Relaxed structures: C2/c Li3TaO4(001) on F-43m CuI(100)

1 cell of Li3TaO4(001) on 2 of CuI(100), with [110] along [001]; the film is strained by +0.4% and +0.1% in the plane and +0.0% along its normal. The learned potential PET-MAD placed the film on the substrate, for up to three pairs of terminations. DFT then relaxed up to 6 Å on each side of the interface, with the rest of the substrate held and the rest of the film rigid, and the same atoms of each slab alone.

The interface (14 Cu, 14 I, 30 Li, 40 O and 10 Ta atoms), relaxed in r2SCAN+rVV10:
108
Lattice="4.2321 4.2321 0 -4.2321 4.2321 0 0 0 53.76" pbc="T T F"
I -0.122 2.044 6.868
I 0.114 6.283 6.881
Cu 2.108 2.864 7.679
Cu 0.019 4.154 8.364
Cu -0.026 8.394 8.37
I -2.119 4.219 9.969
I 2.112 4.225 10.025
Cu -2.116 2.116 11.493
Cu 2.116 2.116 11.493
I 0 2.116 12.989
I 0 6.348 12.989
Cu 0 0 14.486
Cu 0 4.232 14.486
I -2.116 4.232 15.982
I 2.116 4.232 15.982
Cu -2.116 2.116 17.478
Cu 2.116 2.116 17.478
I 0 2.116 18.974
I 0 6.348 18.974
Cu 0 0 20.471
Cu 0 4.232 20.471
I -2.11 4.196 21.96
I 2.109 4.196 21.96
Cu 2.074 6.311 23.449
Cu -2.069 6.311 23.45
I 0.001 1.925 24.918
I 0.001 6.397 24.975
Cu -0.011 4.166 26.073
O -0.068 0.104 28.03
O -0.071 3.994 27.979
Li -0.26 6.544 28.01
Ta 0.094 1.992 28.133
O 1.969 2.057 28.11
Li -2.118 4.222 28.077
O -2.042 2.054 28.189
Li 2.097 4.169 28.176
O -0.137 2.072 30.035
Li -0.117 4.252 30.026
Li -1.982 6.122 30.134
O 0.021 6.326 30.071
Ta 1.886 6.44 30.112
O -2.158 4.083 30.186
Li 4.151 4.202 30.171
O 2.064 4.325 30.225
Li -0.065 2.064 32.11
O 2.063 2.171 32.131
O 2.083 6.173 32.084
Ta 1.922 4.047 32.189
O 0.045 4.176 32.242
Li -1.981 4.351 32.18
O 4.054 4.173 32.281
Li -0.119 6.247 32.286
O 2.196 4.211 34.149
Ta 0.09 0.104 34.238
Li -2.104 2.135 34.155
Li -0.241 4.016 34.246
O -2.263 4.186 34.188
O -0.032 1.982 34.295
Li -2.151 6.311 34.341
O -0.067 6.435 34.336
Li 2.076 4.185 36.201
O -0.063 4.287 36.244
O -0.054 8.29 36.205
Li -0.239 2.26 36.294
Ta 0.093 6.166 36.302
O 1.974 6.278 36.35
Li -2.104 4.137 36.383
O -2.042 6.299 36.394
O 0.039 2.111 38.309
Li 4.113 4.254 38.271
O -0.177 6.317 38.263
Ta 1.92 2.221 38.354
O 2.079 4.099 38.412
Li 2.25 6.134 38.361
Li -0.063 4.205 38.456
O -2.169 4.326 38.451
O -2.152 6.181 40.319
Li -0.073 6.31 40.315
Ta -2.312 4.051 40.417
Li 2.252 4.378 40.409
O 2.041 6.404 40.361
Li -0.114 2.024 40.5
O -4.19 4.202 40.47
O -0.183 4.175 40.508
Li 2.131 2.139 42.356
O -2.046 4.214 42.372
O 1.971 4.212 42.407
Li 3.989 4.035 42.476
Ta 0.095 4.334 42.469
O -0.065 6.212 42.523
Li 2.086 6.31 42.525
O -0.07 2.222 42.561
O -0.048 4.062 44.431
Li -2.141 4.198 44.383
O 4.144 4.308 44.461
Li -0.289 6.513 44.513
Ta 0.121 1.95 44.554
O 1.988 2.038 44.598
O -2.105 2.133 44.579
Li 2.12 4.128 44.63
O -0.171 2.091 46.451
O -0.039 6.395 46.524
Ta 1.837 6.394 46.459
Li -0.016 4.138 46.666
Li 3.955 4.187 46.718
Li -1.957 5.945 46.654
O -2.1 3.99 46.916
O 2.022 4.549 46.874

The strained slab of C2/c Li3TaO4(001) alone (30 Li, 40 O and 10 Ta atoms), relaxed in r2SCAN+rVV10:
80
Lattice="4.2321 4.2321 0 -4.2321 4.2321 0 0 0 33.6" pbc="T T F"
O -0.018 3.78 7.234
O 4.113 4.344 7.209
Li -1.945 4.145 7.381
Li 2.023 4.2 7.43
Li -0.272 6.62 7.462
O -2.193 6.168 7.593
Ta 0.163 1.941 7.66
O 2.189 6.238 7.67
O -0.11 1.974 9.54
Li -0.104 4.196 9.525
O 0.022 6.295 9.526
Li -1.944 6.054 9.606
Ta 1.888 6.384 9.566
O -2.132 4.024 9.662
O 2.058 4.272 9.697
Li -0.081 8.37 9.743
Li -0.071 2.018 11.599
O 2.07 2.123 11.609
O 2.08 6.116 11.558
Ta 1.918 4 11.663
O 0.04 4.123 11.714
Li -1.98 4.295 11.655
O 4.057 4.12 11.757
Li -0.114 6.198 11.776
O 2.195 4.16 13.625
Li 2.127 6.316 13.63
Li -0.242 3.965 13.722
O -2.264 4.135 13.663
Ta -4.143 4.285 13.714
O -0.033 1.931 13.771
Li -2.152 6.26 13.816
O -0.068 6.383 13.812
Li 2.076 4.133 15.676
O -0.064 4.235 15.72
O -0.055 8.239 15.681
Li -0.24 2.208 15.77
Ta 0.093 6.115 15.777
O 1.973 6.226 15.826
Li -2.105 4.086 15.859
O -2.043 6.248 15.869
Li 4.112 4.203 17.747
O -0.177 6.266 17.739
O 0.039 2.06 17.785
Ta 1.919 2.169 17.83
Li 2.249 6.083 17.837
O 2.078 4.048 17.888
Li -0.064 4.153 17.932
O -2.17 4.275 17.927
O -2.153 6.13 19.795
Li -0.073 6.258 19.791
O 2.04 6.353 19.836
Ta -2.313 3.999 19.893
Li 2.251 4.327 19.884
O 0.041 8.383 19.946
Li -0.115 1.972 19.976
O -0.184 4.123 19.984
O -2.047 4.163 21.848
Li -2.102 6.32 21.832
O 1.971 4.16 21.883
Ta 0.094 4.283 21.945
O -0.071 2.171 22.036
O -0.065 6.16 21.999
Li 2.085 6.258 22.001
Li -0.244 8.215 21.952
O -0.049 4.011 23.906
Li -2.141 4.147 23.859
O 4.143 4.257 23.937
Ta 0.12 1.898 24.03
Li -0.29 6.462 23.988
Li 2.119 4.077 24.106
O -2.245 6.219 24.074
O 2.127 6.313 24.055
O -0.172 2.039 25.927
Ta 1.837 6.343 25.935
O -0.039 6.344 26
Li -0.017 4.087 26.141
Li -1.958 5.894 26.129
Li 3.954 4.136 26.193
O 2.021 4.498 26.349
O -2.101 3.939 26.392

The interface (14 Cu, 14 I, 30 Li, 40 O and 10 Ta atoms), relaxed in r2SCAN+rVV10:
108
Lattice="4.2321 4.2321 0 -4.2321 4.2321 0 0 0 53.76" pbc="T T F"
I -0.122 2.044 6.84
I 0.114 6.283 6.853
Cu 2.108 2.864 7.651
Cu 0.019 4.154 8.335
Cu -0.026 8.394 8.342
I -2.119 4.219 9.941
I 2.112 4.225 9.997
Cu -2.116 2.116 11.465
Cu 2.116 2.116 11.465
I 0 2.116 12.961
I 0 6.348 12.961
Cu 0 0 14.457
Cu 0 4.232 14.457
I -2.116 4.232 15.954
I 2.116 4.232 15.954
Cu -2.116 2.116 17.45
Cu 2.116 2.116 17.45
I 0 2.116 18.946
I 0 6.348 18.946
Cu 0 0 20.443
Cu 0 4.232 20.443
I -2.111 4.205 21.93
I 2.108 4.206 21.93
Cu -2.078 6.321 23.422
Cu 2.067 6.321 23.422
I -0.005 1.948 24.887
I -0.007 6.416 24.943
Cu -0.035 4.184 26.047
O -0.055 0.144 28.003
O -0.049 4.036 27.952
Li -0.217 6.57 27.986
Ta 0.116 2.031 28.11
O 1.988 2.112 28.083
Li 2.122 4.194 28.06
Li -2.096 4.252 28.147
O -2.022 2.123 28.163
O -0.117 2.107 30.011
Li -0.056 4.232 30
O 0.038 6.346 30.043
Li 2.266 2.307 30.11
Ta 1.9 6.219 30.088
O -2.15 4.096 30.199
Li 4.137 4.191 30.155
O 2.06 4.338 30.159
O -2.123 2.242 32.058
Li 0.026 2.165 32.091
O -2.13 6.244 32.107
Li 1.915 4.048 32.158
O -0.121 4.232 32.218
Ta -1.996 4.366 32.164
O -4.127 4.218 32.258
Li -0.028 6.361 32.261
O -2.273 4.222 34.126
Li 2.086 6.352 34.121
Li 0.161 4.036 34.215
O 2.188 4.213 34.165
Ta 4.067 4.369 34.222
O -0.053 2.017 34.271
Li 2.038 2.171 34.304
O -0.032 6.466 34.314
Li -2.077 4.156 36.192
O 0.013 4.315 36.23
O -0.014 8.331 36.184
Li -0.197 2.294 36.282
Ta 0.122 6.195 36.275
O 2.001 6.355 36.333
Li 2.106 4.213 36.377
O -2.005 6.338 36.372
O -0.15 6.356 38.24
Li -0.021 8.435 38.236
Ta 1.952 1.964 38.338
O 0.073 2.085 38.281
Li -1.952 2.296 38.329
O 2.076 4.093 38.429
Li -0.075 4.161 38.421
O -2.129 4.317 38.391
O 2.115 2.24 40.301
O 2.09 6.245 40.339
Li 0.04 6.404 40.306
Li -2.311 4.035 40.398
O 4.119 4.244 40.447
Ta 2.24 4.365 40.39
Li -0.016 2.124 40.492
O 0.107 4.209 40.488
Li 2.094 2.121 42.34
O 1.969 4.213 42.348
O -2.047 4.232 42.385
Ta -0.171 4.358 42.449
O -0.031 2.251 42.546
Li -4.055 4.06 42.455
O -0.034 6.24 42.503
Li 2.04 6.403 42.51
Li 2.228 4.183 44.327
O -0.034 4.097 44.412
O 0.035 0.114 44.453
Ta 0.184 2.001 44.543
Li -0.228 6.53 44.507
O 2.046 2.147 44.578
Li -2.115 4.237 44.616
O 2.18 6.28 44.569
O -0.108 2.148 46.435
O 0.012 6.271 46.51
Ta 1.886 6.26 46.451
Li 2.306 2.499 46.645
Li -0.251 4.232 46.641
Li 0.048 0.054 46.742
O -2.165 3.874 46.868
O 2.215 4.455 46.948

The strained slab of C2/c Li3TaO4(001) alone (30 Li, 40 O and 10 Ta atoms), relaxed in r2SCAN+rVV10:
80
Lattice="4.2321 4.2321 0 -4.2321 4.2321 0 0 0 33.6" pbc="T T F"
O -0.162 0.201 7.155
O 0.009 3.832 7.2
Li 2.012 4.278 7.32
Li -1.897 4.209 7.445
Li -0.244 6.711 7.458
Ta 0.176 2.001 7.65
O -2.183 6.224 7.598
O -2.055 2.126 7.672
O -0.11 2.029 9.535
O 0.021 6.349 9.532
Li -0.037 4.185 9.559
Ta 1.882 6.204 9.563
Li -1.946 6.486 9.601
O -2.133 4.07 9.705
O 2.031 4.317 9.66
Li 4.072 4.161 9.792
Li 0.018 2.131 11.605
O -2.137 2.221 11.562
O -2.133 6.21 11.616
Li 1.901 4.024 11.662
O -0.12 4.203 11.724
Ta -1.997 4.329 11.669
O -4.138 4.19 11.767
Li -0.022 6.322 11.783
O -2.281 4.192 13.634
Li 2.078 6.322 13.63
Li 0.153 4.006 13.724
O 2.18 4.183 13.673
Ta 4.06 4.339 13.731
O -0.061 1.988 13.779
Li 2.03 2.142 13.813
O -0.04 6.436 13.823
Li -2.085 4.127 15.7
O 0.005 4.285 15.738
O -0.022 8.302 15.692
Li -0.205 2.264 15.79
Ta 0.114 6.166 15.784
O 1.993 6.325 15.841
Li 2.098 4.183 15.885
O -2.013 6.309 15.88
O -0.158 6.326 17.748
Li -0.029 8.405 17.744
O 0.065 2.055 17.79
Li -1.96 2.266 17.838
Ta -2.288 6.166 17.847
Li -0.083 4.132 17.929
O 2.068 4.063 17.937
O -2.137 4.288 17.9
O 2.107 2.21 19.809
O 2.083 6.215 19.848
Li 0.032 6.374 19.815
Li -2.319 4.005 19.906
Ta 2.232 4.335 19.898
Li -0.024 2.095 20.001
O 0.099 4.179 19.997
O 4.111 4.214 19.956
Li 2.086 2.091 21.848
O -2.055 4.202 21.893
O 1.961 4.183 21.856
Ta -0.179 4.328 21.957
O -0.042 6.211 22.011
Li 2.032 6.373 22.018
Li 0.169 8.262 21.963
O -0.039 2.221 22.055
Li 2.22 4.154 23.835
O -0.041 4.067 23.921
O 0.027 0.085 23.961
Li -0.236 6.5 24.015
Ta 0.176 1.972 24.051
O 2.038 2.117 24.086
Li -2.123 4.208 24.124
O 2.172 6.25 24.077
O -0.116 2.118 25.944
O 0.004 6.241 26.019
Ta 1.878 6.231 25.959
Li -0.259 4.202 26.149
Li 2.299 2.47 26.154
Li -4.192 4.257 26.25
O -2.173 3.845 26.377
O 2.207 4.425 26.456

The interface (14 Cu, 14 I, 30 Li, 40 O and 10 Ta atoms), relaxed in r2SCAN+rVV10:
108
Lattice="4.2321 4.2321 0 -4.2321 4.2321 0 0 0 57.6" pbc="T T F"
I -0.016 2.108 7.057
Cu -0.004 0.801 9.16
Cu -0.004 3.424 9.156
I -2.119 4.234 10.377
I 2.111 4.23 10.378
Cu -2.106 6.347 11.884
Cu 2.11 6.347 11.88
I 0 2.116 13.383
I 0 6.348 13.383
Cu 0 0 14.879
Cu 0 4.232 14.879
I -2.116 4.232 16.376
I 2.116 4.232 16.376
Cu -2.116 2.116 17.872
Cu 2.116 2.116 17.872
I 0 2.116 19.368
I 0 6.348 19.368
Cu 0 0 20.865
Cu 0 4.232 20.865
I -2.116 4.232 22.361
I 2.116 4.232 22.361
Cu -2.101 6.348 23.852
Cu 2.124 6.334 23.866
I 0.023 2.151 25.355
I 0 6.391 25.363
Cu -3.403 4.335 26.589
Cu -0.786 4.327 26.582
I -2.089 3.787 28.607
O 0.371 0.443 31.507
O -0.104 4.725 31.51
Li 0.226 2.764 31.632
O 2.261 2.552 31.748
Li 2.618 4.503 31.654
Li 0.215 6.806 31.714
O -1.945 2.723 31.841
Ta -1.98 4.907 31.829
Ta -1.786 2.416 33.746
O -1.952 4.652 33.709
Li 0.26 4.658 33.651
O 2.346 4.784 33.698
Li 0.199 0.443 33.844
O 0.087 2.625 33.822
Li 2.118 2.809 33.781
O 0.333 6.825 33.864
O -2.052 2.612 35.726
O 2.413 2.6 35.775
Li 0.357 2.784 35.821
Li -1.925 4.697 35.764
Ta 0.058 6.684 35.831
O 0.181 0.355 35.924
Li 2.257 4.647 35.941
O 0.185 4.807 35.886
O 0.196 2.5 37.831
Li -1.855 2.659 37.798
O 0.22 6.959 37.792
Ta 0.345 0.62 37.882
Li 0.026 4.522 37.889
O -2.008 4.731 37.939
Li 2.321 2.611 37.984
O 2.444 4.696 37.98
O 0.067 0.477 39.848
Li 0.194 6.839 39.844
Li -1.731 4.523 39.938
O 0.296 4.7 39.887
Ta 2.176 4.856 39.945
O -1.945 2.504 39.993
Li 0.147 2.659 40.027
O 2.309 2.721 40.037
Li 0.264 0.411 41.914
O 2.326 4.586 41.906
Li -2.088 2.781 42.004
O -1.879 4.802 41.952
Ta -1.77 6.682 41.998
O 0.336 2.593 42.094
Li 0.214 4.7 42.099
O 0.109 6.842 42.055
O -1.818 2.572 44.004
O 2.191 2.611 43.962
Li 2.319 4.69 43.958
O 0.212 0.572 44.114
Ta 0.06 2.451 44.061
Li -1.967 4.648 44.144
Li 0.388 7.015 44.052
O 0.184 4.58 44.151
O 0.224 2.716 46.015
Li 2.381 2.661 45.999
O 0.221 6.734 46.05
Li 0.044 0.288 46.119
Ta 0.343 4.857 46.113
Li -1.913 2.617 46.169
O -1.768 4.692 46.204
O 2.221 4.698 46.166
Li 0.208 2.622 48.027
O 0.317 0.442 48.105
O 0.071 4.715 48.074
O 2.279 2.519 48.242
O -1.858 2.658 48.222
Li 2.523 4.473 48.156
Ta -2.041 4.884 48.197
Li 0.138 6.883 48.273
Ta -1.828 2.368 50.102
O -1.9 4.592 50.094
O 2.404 4.724 50.167
Li 1.954 2.805 50.297
Li 0.148 4.747 50.309
Li 0.197 0.253 50.361
O 0.558 6.784 50.517
O 0 2.663 50.559
